Relaxed point defects in CaIr (I41/amd)

Each is one defect in a periodic cell, named by the atoms that it adds and removes. Nearby atoms may have rearranged, and its site needn't be the most stable one. Unless it was free, the lattice is the bulk crystal's, which may come from another functional.

One Ca vacancy (Ca23Ir24), relaxed in r2SCAN:
47
Lattice="9.6199 -4.81 0 2.405 -7.215 -8.3799 9.6199 9.6199 0" pbc="T T T"
Ir 11.999 -7.221 -8.355
Ir 16.854 -2.41 -8.36
Ir 7.19 -7.226 -8.311
Ir 7.158 -4.82 -8.328
Ir 7.183 -2.413 -8.332
Ir 12.01 0.002 -8.349
Ir 16.852 -0.005 -8.296
Ca 9.621 -3.589 -7.007
Ca 14.43 -3.625 -7.009
Ca 9.736 -8.632 -6.89
Ca 4.66 -3.82 -6.873
Ca 9.707 1.369 -6.888
Ca 14.298 1.41 -6.874
Ca 12.021 -6.011 -5.573
Ca 7.191 -1.195 -5.594
Ca 12.038 -1.214 -5.571
Ca 7.302 -6.051 -5.547
Ca 16.737 -1.187 -5.541
Ir 6.004 -3.608 -4.181
Ir 8.413 -3.618 -4.238
Ir 10.821 -3.608 -4.225
Ir 13.227 -3.618 -4.198
Ir 6.011 1.2 -4.173
Ir 8.416 1.201 -4.153
Ir 1.207 -3.523 -4.108
Ir 3.601 -3.498 -4.09
Ir 10.82 1.103 -4.117
Ir 13.217 1.096 -4.105
Ir 15.626 1.196 -4.14
Ir 18.04 1.197 -4.146
Ca 9.774 3.603 -2.873
Ca 14.226 3.602 -2.881
Ca 9.634 -5.985 -2.796
Ca 9.587 -1.242 -2.817
Ca 4.824 -1.18 -2.747
Ca 14.441 -1.227 -2.744
Ca 7.174 -3.665 -1.449
Ca 12.023 -3.609 -1.433
Ca 16.826 1.249 -1.373
Ca 12.009 1.068 -1.34
Ca 7.208 1.19 -1.348
Ca 12.036 6.132 -1.318
Ir 9.605 -4.809 -0.098
Ir 9.604 -2.41 -0.122
Ir 9.62 2.403 -0.013
Ir 14.437 2.401 -0.001
Ir 9.628 4.81 -0.016
